Relaxed surfaces of Ni2P (P-62m)

Miller indices refer to the conventional cell with roughly a = 5.8 Å, c = 3.4 Å. A slab's termination, or an adsorbate's site, needn't be the most stable one. Unless it was free, the lattice is the bulk crystal's, which may come from another functional.

A (11-21) slab (24 Ni and 12 P atoms), relaxed in RPBE with the first 18 atoms held:
36
Lattice="6.8257 0 0 -0.8633 6.7709 0 0 0 21.7962" pbc="T T F"
P 5.912 6.714 5.74
Ni 4.466 5.072 5.849
Ni 2.09 0.407 6.326
Ni 0.139 2.124 6.326
Ni 2.763 3.138 6.379
P 5.031 3.098 6.615
P 2.437 5.383 6.615
Ni 4.748 0.616 6.778
Ni 0.011 4.788 6.778
Ni 0.184 0.209 8.017
P 1.7 1.93 7.973
Ni 4.421 5.02 8.426
Ni 3.881 2.394 8.51
Ni 1.884 4.153 8.51
Ni 2.721 0.001 8.863
Ni -0.343 2.699 8.863
P 5.113 0.638 9.09
P -0.013 5.152 9.09
Ni 1.855 2.107 10.205
P 3.406 3.868 10.194
Ni 0.133 0.15 10.64
Ni 5.572 4.334 10.722
Ni 3.595 6.075 10.722
Ni 4.39 1.962 11.026
Ni 1.391 4.603 11.026
P 2.516 0.316 11.337
P -0.005 2.536 11.337
Ni 3.584 4.069 12.543
P 5.072 5.76 12.615
Ni 1.888 2.145 12.832
Ni 6.083 1.179 12.885
Ni 0.4 6.184 12.885
Ni 6.237 3.798 13.129
Ni 2.979 6.667 13.129
P 4.197 2.127 13.478
P 1.579 4.432 13.478

A (11-21) slab (24 Ni and 12 P atoms), relaxed in RPBE with the first 18 atoms held:
36
Lattice="6.8257 0 0 -0.8633 6.7709 0 0 0 21.7962" pbc="T T F"
P 4.22 2.151 5.789
P 1.6 4.458 5.789
Ni 6.263 3.832 6.155
Ni 3.009 6.698 6.155
Ni 6.126 1.214 6.383
Ni 1.91 2.169 6.437
Ni 0.43 6.23 6.383
Ni 3.601 4.089 6.747
P 5.099 5.79 6.67
P 2.55 0.312 7.973
P -0.013 2.569 7.973
Ni 4.421 1.931 8.2
Ni 1.357 4.63 8.2
Ni 0.158 0.18 8.637
Ni 5.581 4.324 8.553
Ni 3.584 6.083 8.553
Ni 1.884 2.139 9.046
P 3.399 3.86 9.09
P 5.115 0.63 10.191
P -0.022 5.153 10.191
Ni 2.749 0.067 10.404
Ni -0.282 2.735 10.404
Ni 3.958 2.424 10.758
Ni 1.903 4.233 10.758
Ni 4.436 5.038 10.799
Ni 0.206 0.234 11.18
P 1.732 1.967 11.391
Ni 4.765 0.634 12.502
Ni 0.027 4.807 12.502
P 5.06 3.119 12.666
P 2.454 5.414 12.666
Ni 2.803 3.183 12.892
Ni 2.09 0.409 12.965
Ni 0.141 2.125 12.965
Ni 4.482 5.09 13.408
P 5.921 6.723 13.502

A (11-21) slab with H added as an adsorbate (1 H, 24 Ni and 12 P atoms), relaxed in RPBE with the first 18 atoms held:
37
Lattice="6.8257 0 0 -0.8633 6.7709 0 0 0 21.7962" pbc="T T F"
P 5.912 6.714 5.74
Ni 4.466 5.072 5.849
Ni 2.09 0.407 6.326
Ni 0.139 2.124 6.326
Ni 2.763 3.138 6.379
P 5.031 3.098 6.615
P 2.437 5.383 6.615
Ni 4.748 0.616 6.778
Ni 0.011 4.788 6.778
Ni 0.184 0.209 8.017
P 1.7 1.93 7.973
Ni 4.421 5.02 8.426
Ni 3.881 2.394 8.51
Ni 1.884 4.153 8.51
Ni 2.721 0.001 8.863
Ni -0.343 2.699 8.863
P 5.113 0.638 9.09
P -0.013 5.152 9.09
Ni 1.855 2.116 10.233
P 3.391 3.869 10.201
Ni 0.131 0.15 10.646
Ni 5.555 4.327 10.699
Ni 3.605 6.074 10.708
Ni 4.399 1.943 11.047
Ni 1.39 4.689 11.049
P 2.544 0.314 11.326
P -0.05 2.525 11.303
Ni 3.613 4.02 12.544
P 5.124 5.743 12.589
Ni 1.791 2.24 12.905
Ni 6.091 1.204 12.96
Ni -0.429 3.9 13.044
Ni 0.427 6.344 12.988
Ni 3.031 6.543 13.136
P 4.099 2.026 13.467
P 1.669 4.559 13.533
H 0.828 1.082 13.734

A (11-21) slab with H added as an adsorbate (1 H, 24 Ni and 12 P atoms), relaxed in RPBE with the first 18 atoms held:
37
Lattice="6.8257 0 0 -0.8633 6.7709 0 0 0 21.7962" pbc="T T F"
P 4.22 2.151 5.789
P 1.6 4.458 5.789
Ni 6.263 3.832 6.155
Ni 3.009 6.698 6.155
Ni 6.126 1.214 6.383
Ni 1.91 2.169 6.437
Ni 0.43 6.23 6.383
Ni 3.601 4.089 6.747
P 5.099 5.79 6.67
P 2.55 0.312 7.973
P -0.013 2.569 7.973
Ni 4.421 1.931 8.2
Ni 1.357 4.63 8.2
Ni 0.158 0.18 8.637
Ni 5.581 4.324 8.553
Ni 3.584 6.083 8.553
Ni 1.884 2.139 9.046
P 3.399 3.86 9.09
P 5.11 0.629 10.197
P -0.022 5.149 10.197
Ni 2.752 0.059 10.437
Ni -0.29 2.738 10.437
Ni 3.951 2.427 10.778
Ni 1.908 4.226 10.778
Ni 4.443 5.046 10.785
Ni 0.204 0.231 11.198
P 1.708 1.94 11.32
Ni 4.774 0.64 12.531
Ni 0.031 4.816 12.531
P 5.064 3.072 12.685
P 2.407 5.412 12.685
Ni 2.725 3.094 12.928
Ni 2.082 0.464 13.056
Ni 0.197 2.124 13.056
Ni 4.435 5.037 13.37
P 5.874 6.671 13.492
H 1.808 2.053 13.921

A (11-21) slab with H added as an adsorbate (1 H, 24 Ni and 12 P atoms), relaxed in RPBE with the first 18 atoms held:
37
Lattice="6.8257 0 0 -0.8633 6.7709 0 0 0 21.7962" pbc="T T F"
P 4.22 2.151 5.789
P 1.6 4.458 5.789
Ni 6.263 3.832 6.155
Ni 3.009 6.698 6.155
Ni 6.126 1.214 6.383
Ni 1.91 2.169 6.437
Ni 0.43 6.23 6.383
Ni 3.601 4.089 6.747
P 5.099 5.79 6.67
P 2.55 0.312 7.973
P -0.013 2.569 7.973
Ni 4.421 1.931 8.2
Ni 1.357 4.63 8.2
Ni 0.158 0.18 8.637
Ni 5.581 4.324 8.553
Ni 3.584 6.083 8.553
Ni 1.884 2.139 9.046
P 3.399 3.86 9.09
P 5.095 0.621 10.199
P -0.015 5.159 10.192
Ni 2.728 0.058 10.423
Ni -0.305 2.711 10.372
Ni 3.93 2.42 10.76
Ni 1.902 4.221 10.799
Ni 4.489 4.985 10.802
Ni 0.191 0.234 11.196
P 1.689 1.952 11.342
Ni 4.707 0.602 12.486
Ni 0.035 4.874 12.543
P 5.043 3.164 12.613
P 2.378 5.399 12.721
Ni 0.089 2.141 12.947
Ni 2.752 3.078 12.949
Ni 2.073 0.505 13.068
Ni 4.425 5.081 13.4
P 5.851 6.734 13.505
H 2.593 1.783 13.979

A (11-21) slab with H added as an adsorbate (1 H, 24 Ni and 12 P atoms), relaxed in RPBE with the first 18 atoms held:
37
Lattice="6.8257 0 0 -0.8633 6.7709 0 0 0 21.7962" pbc="T T F"
P 5.912 6.714 5.74
Ni 4.466 5.072 5.849
Ni 2.09 0.407 6.326
Ni 0.139 2.124 6.326
Ni 2.763 3.138 6.379
P 5.031 3.098 6.615
P 2.437 5.383 6.615
Ni 4.748 0.616 6.778
Ni 0.011 4.788 6.778
Ni 0.184 0.209 8.017
P 1.7 1.93 7.973
Ni 4.421 5.02 8.426
Ni 3.881 2.394 8.51
Ni 1.884 4.153 8.51
Ni 2.721 0.001 8.863
Ni -0.343 2.699 8.863
P 5.113 0.638 9.09
P -0.013 5.152 9.09
Ni 1.851 2.117 10.215
P 3.395 3.879 10.205
Ni 0.157 0.132 10.663
Ni 5.563 4.345 10.734
Ni 3.595 6.087 10.726
Ni 1.365 4.679 10.915
Ni 4.391 1.993 11.042
P 2.478 0.3 11.348
P 0.009 2.587 11.355
Ni 3.488 4.136 12.584
P 5.037 5.786 12.644
Ni 1.928 2.142 12.841
Ni 6.13 1.2 12.885
Ni 0.411 6.041 12.884
Ni 3.84 0.034 13.092
Ni 6.078 3.779 13.2
P 4.24 2.217 13.474
P 1.476 4.271 13.722
H 1.774 4.322 15.123

A (11-21) slab with OH added as an adsorbate (1 H, 24 Ni, 1 O and 12 P atoms), relaxed in RPBE with the first 18 atoms held:
38
Lattice="6.8257 0 0 -0.8633 6.7709 0 0 0 21.7962" pbc="T T F"
P 5.912 6.714 5.74
Ni 4.466 5.072 5.849
Ni 2.09 0.407 6.326
Ni 0.139 2.124 6.326
Ni 2.763 3.138 6.379
P 5.031 3.098 6.615
P 2.437 5.383 6.615
Ni 4.748 0.616 6.778
Ni 0.011 4.788 6.778
Ni 0.184 0.209 8.017
P 1.7 1.93 7.973
Ni 4.421 5.02 8.426
Ni 3.881 2.394 8.51
Ni 1.884 4.153 8.51
Ni 2.721 0.001 8.863
Ni -0.343 2.699 8.863
P 5.113 0.638 9.09
P -0.013 5.152 9.09
Ni 1.857 2.102 10.22
P 3.411 3.866 10.203
Ni 0.135 0.142 10.671
Ni 5.577 4.323 10.726
Ni 3.618 6.079 10.741
Ni 4.438 1.943 10.9
Ni 1.433 4.632 11.041
P -0.039 2.469 11.335
P 2.58 0.347 11.382
Ni 3.689 3.919 12.599
P 5.123 5.695 12.654
Ni 1.86 2.196 12.844
Ni 5.872 1.157 12.856
Ni 0.426 6.249 12.913
Ni -0.392 3.816 13.059
Ni 2.997 6.422 13.219
P 1.689 4.488 13.484
P 3.965 1.893 13.739
O 4.053 2.173 15.384
H 3.389 2.833 15.657

A (11-21) slab with OH added as an adsorbate (1 H, 24 Ni, 1 O and 12 P atoms), relaxed in RPBE with the first 18 atoms held:
38
Lattice="6.8257 0 0 -0.8633 6.7709 0 0 0 21.7962" pbc="T T F"
P 4.22 2.151 5.789
P 1.6 4.458 5.789
Ni 6.263 3.832 6.155
Ni 3.009 6.698 6.155
Ni 6.126 1.214 6.383
Ni 1.91 2.169 6.437
Ni 0.43 6.23 6.383
Ni 3.601 4.089 6.747
P 5.099 5.79 6.67
P 2.55 0.312 7.973
P -0.013 2.569 7.973
Ni 4.421 1.931 8.2
Ni 1.357 4.63 8.2
Ni 0.158 0.18 8.637
Ni 5.581 4.324 8.553
Ni 3.584 6.083 8.553
Ni 1.884 2.139 9.046
P 3.399 3.86 9.09
P 5.116 0.618 10.216
P -0.034 5.154 10.216
Ni 2.764 0.062 10.419
Ni -0.288 2.749 10.419
Ni 3.962 2.418 10.763
Ni 1.898 4.236 10.763
Ni 4.447 5.05 10.765
Ni 0.221 0.251 11.171
P 1.736 1.971 11.39
Ni 4.792 0.672 12.553
Ni 0.061 4.839 12.553
P 5.072 3.102 12.686
P 2.435 5.423 12.686
Ni 2.807 3.188 12.895
Ni 2.058 0.406 12.958
Ni 0.142 2.092 12.958
Ni 4.492 5.101 13.327
P 5.93 6.734 13.725
O 5.951 6.758 15.411
H 0.596 0.677 15.736

A (11-21) slab (24 Ni and 12 P atoms), relaxed in RPBE with the first 18 atoms held:
36
Lattice="6.8257 0 0 -0.8633 6.7709 0 0 0 21.7962" pbc="T T F"
P 5.912 6.714 5.74
Ni 4.466 5.072 5.849
Ni 2.09 0.407 6.326
Ni 0.139 2.124 6.326
Ni 2.763 3.138 6.379
P 5.031 3.098 6.615
P 2.437 5.383 6.615
Ni 4.748 0.616 6.778
Ni 0.011 4.788 6.778
Ni 0.184 0.209 8.017
P 1.7 1.93 7.973
Ni 4.421 5.02 8.426
Ni 3.881 2.394 8.51
Ni 1.884 4.153 8.51
Ni 2.721 0.001 8.863
Ni -0.343 2.699 8.863
P 5.113 0.638 9.09
P -0.013 5.152 9.09
Ni 1.848 2.107 10.207
P 3.395 3.878 10.194
Ni 0.162 0.122 10.647
Ni 5.563 4.32 10.718
Ni 3.606 6.089 10.727
Ni 4.354 1.947 11.017
Ni 1.402 4.645 11.027
P -0.033 2.503 11.317
P 2.538 0.332 11.361
Ni 3.622 4.01 12.546
P 5.118 5.709 12.621
Ni 1.812 2.204 12.83
Ni 6.017 1.152 12.86
Ni 0.418 6.241 12.917
Ni -0.46 3.817 13.082
Ni 2.999 6.505 13.173
P 4.086 1.997 13.447
P 1.649 4.494 13.503
